Relaxed structures: Immm LiC(101) on Fm-3m Li2S(110)

3 cells of LiC(101) on 2 of Li2S(110), with [11-1] along [1-10]; the film is strained by +1.8% and −4.0% in the plane and +0.6% along its normal. The learned potential PET-MAD placed the film on the substrate, for up to three pairs of terminations. DFT then relaxed up to 6 Å on each side of the interface, with the rest of the substrate held and the rest of the film rigid, and the same atoms of each slab alone.

The interface (42 C, 78 Li and 18 S atoms), relaxed in r2SCAN+rVV10:
138
Lattice="4.0021 0 0 0 11.3196 0 0 0 50.4" pbc="T T F"
S 0.004 0 6.517
S 0.004 5.66 6.517
Li 2.003 1.264 6.587
Li 2.004 4.395 6.581
Li 2.003 6.924 6.587
Li 2.004 10.054 6.581
S 2.002 2.831 8.446
S 2.002 8.49 8.446
Li 0.001 1.399 8.488
Li 0 4.262 8.489
Li 0.001 7.059 8.488
Li 0 9.922 8.489
S 0.001 0 10.495
Li 2.001 1.413 10.477
Li 2.003 4.248 10.476
S 0.001 5.66 10.495
Li 2.001 7.073 10.477
Li 2.003 9.908 10.476
Li 0 1.415 12.468
S 2.001 2.83 12.468
Li 0 4.245 12.468
Li 0 7.075 12.468
S 2.001 8.49 12.468
Li 0 9.905 12.468
S 0 0 14.469
Li 2.001 1.415 14.469
Li 2.001 4.245 14.469
S 0 5.66 14.469
Li 2.001 7.075 14.469
Li 2.001 9.905 14.469
Li 0 1.415 16.47
S 2.001 2.83 16.47
Li 0 4.245 16.47
Li 0 7.075 16.47
S 2.001 8.49 16.47
Li 0 9.905 16.47
S 0.002 0.023 18.439
Li 2.006 9.917 18.446
Li 2.005 1.428 18.48
Li 1.99 4.231 18.508
S 3.994 5.631 18.462
Li 1.991 7.046 18.454
Li 0.026 1.42 20.442
Li 3.962 7.079 20.425
S 1.995 8.476 20.41
Li 0.03 9.869 20.376
S 1.99 2.84 20.591
Li 3.958 4.276 20.555
Li 2.076 1.117 22.224
S 0.098 11.197 22.319
S 3.862 5.781 22.408
Li 2.176 9.809 22.413
Li 1.881 7.175 22.48
Li 1.849 4.457 22.741
C 2.41 8.74 24.442
Li 0.474 9.951 24.365
Li 3.393 6.076 24.696
Li 2.072 2.115 25.252
C 1.939 4.252 25.374
C 3.091 8.418 25.447
C 1.314 5.332 25.472
C 0.003 1.392 25.634
C 0.747 0.39 25.653
Li 1.106 7.448 26.106
Li 3.889 3.532 26.153
Li 2.592 10.784 26.194
Li 1.811 4.801 27.697
Li 3.152 8.492 27.716
Li 0.451 0.972 27.824
C 3.669 4.021 28.405
C 1.763 6.797 28.435
C 1.009 7.788 28.4
C 3.008 10.49 28.418
C 2.349 0.223 28.523
C 0.411 3.022 28.464
Li 2.26 2.253 29.182
Li 3.607 6.02 29.159
Li 0.907 9.78 29.169
Li 0.162 3.572 30.713
Li 1.496 7.345 30.713
Li 2.83 11.119 30.713
C 2.827 1.86 31.441
C 1.962 2.754 31.432
C 0.159 5.633 31.441
C 3.296 6.527 31.432
C 1.493 9.406 31.441
C 0.628 10.3 31.432
Li 0.628 1.047 32.159
Li 1.962 4.821 32.159
Li 3.296 8.594 32.159
Li 2.504 2.398 33.704
Li 3.838 6.171 33.704
Li 1.17 9.945 33.704
C 1.166 0.686 34.432
C 0.301 1.58 34.423
C 2.5 4.459 34.432
C 1.635 5.353 34.423
C 3.834 8.232 34.432
C 2.97 9.126 34.423
Li 0.302 3.647 35.151
Li 1.636 7.42 35.151
Li 2.97 11.193 35.151
Li 0.843 1.224 36.695
Li 2.177 4.997 36.695
Li 3.511 8.77 36.695
C 2.643 0.406 37.414
C 0.84 3.285 37.423
C 3.977 4.179 37.414
C 2.174 7.058 37.423
C 1.309 7.952 37.414
C 3.508 10.831 37.423
Li 2.643 2.472 38.142
Li 3.977 6.246 38.142
Li 1.309 10.019 38.142
Li 3.212 0.02 39.677
Li 0.543 3.793 39.677
Li 1.877 7.566 39.677
C 3.135 2.036 40.388
C 2.411 3.046 40.402
C 0.467 5.809 40.388
C 3.745 6.819 40.402
C 1.801 9.582 40.388
C 1.077 10.593 40.402
Li 1.005 1.292 41.125
Li 2.339 5.065 41.125
Li 3.673 8.838 41.125
Li 2.897 2.618 42.675
Li 0.229 6.391 42.675
Li 1.563 10.164 42.675
C 1.506 0.868 43.405
C 0.78 1.879 43.384
C 2.84 4.641 43.405
C 2.114 5.652 43.384
C 0.172 8.414 43.405
C 3.448 9.425 43.384
Li 3.426 0.153 43.94
Li 0.758 3.926 43.94
Li 2.092 7.699 43.94

The strained slab of Immm LiC(101) alone (42 C and 42 Li atoms), relaxed in r2SCAN+rVV10:
84
Lattice="4.0021 0 0 0 11.3196 0 0 0 33.6" pbc="T T F"
Li 2.099 2.113 7.291
Li 3.433 5.886 7.289
Li 0.765 9.659 7.289
C 0.725 0.378 7.825
C 0.004 1.393 7.82
C 2.06 4.151 7.826
C 1.337 5.165 7.819
C 3.394 7.924 7.825
C 2.672 8.939 7.819
Li 3.93 3.406 8.554
Li 1.263 7.179 8.553
Li 2.596 10.952 8.553
Li 0.488 0.97 10.102
Li 1.822 4.744 10.102
Li 3.156 8.517 10.102
C 2.356 0.225 10.824
C 0.408 2.981 10.815
C 3.691 3.998 10.824
C 1.742 6.754 10.815
C 1.023 7.771 10.824
C 3.076 10.528 10.815
Li 2.273 2.232 11.542
Li 3.607 6.006 11.542
Li 0.939 9.779 11.542
Li 0.18 3.561 13.082
Li 1.514 7.334 13.082
Li 2.848 11.107 13.082
C 2.845 1.849 13.81
C 1.98 2.743 13.801
C 0.177 5.622 13.81
C 3.314 6.516 13.801
C 1.511 9.395 13.81
C 0.646 10.289 13.801
Li 0.646 1.036 14.528
Li 1.98 4.809 14.528
Li 3.314 8.582 14.528
Li 2.522 2.387 16.073
Li 3.856 6.16 16.073
Li 1.188 9.933 16.073
C 1.185 0.675 16.801
C 0.32 1.569 16.792
C 2.518 4.448 16.801
C 1.654 5.342 16.792
C 3.852 8.221 16.801
C 2.988 9.115 16.792
Li 0.32 3.635 17.52
Li 1.654 7.408 17.52
Li 2.988 11.182 17.52
Li 0.862 1.213 19.064
Li 2.196 4.986 19.064
Li 3.53 8.759 19.064
C 2.661 0.395 19.783
C 0.858 3.274 19.792
C 3.995 4.168 19.783
C 2.192 7.047 19.792
C 1.327 7.941 19.783
C 3.526 10.82 19.792
Li 2.661 2.461 20.511
Li 3.996 6.234 20.511
Li 1.327 10.008 20.511
Li 3.23 0.008 22.046
Li 0.562 3.781 22.046
Li 1.896 7.555 22.046
C 3.154 2.024 22.757
C 2.429 3.035 22.771
C 0.486 5.798 22.757
C 3.763 6.808 22.771
C 1.82 9.571 22.757
C 1.095 10.581 22.771
Li 1.023 1.28 23.494
Li 2.357 5.054 23.494
Li 3.691 8.827 23.494
Li 2.916 2.607 25.044
Li 0.248 6.38 25.044
Li 1.582 10.153 25.044
C 1.524 0.857 25.774
C 0.799 1.867 25.753
C 2.858 4.63 25.774
C 2.133 5.641 25.753
C 0.191 8.403 25.774
C 3.467 9.414 25.753
Li 3.444 0.141 26.309
Li 0.776 3.914 26.309
Li 2.11 7.688 26.309
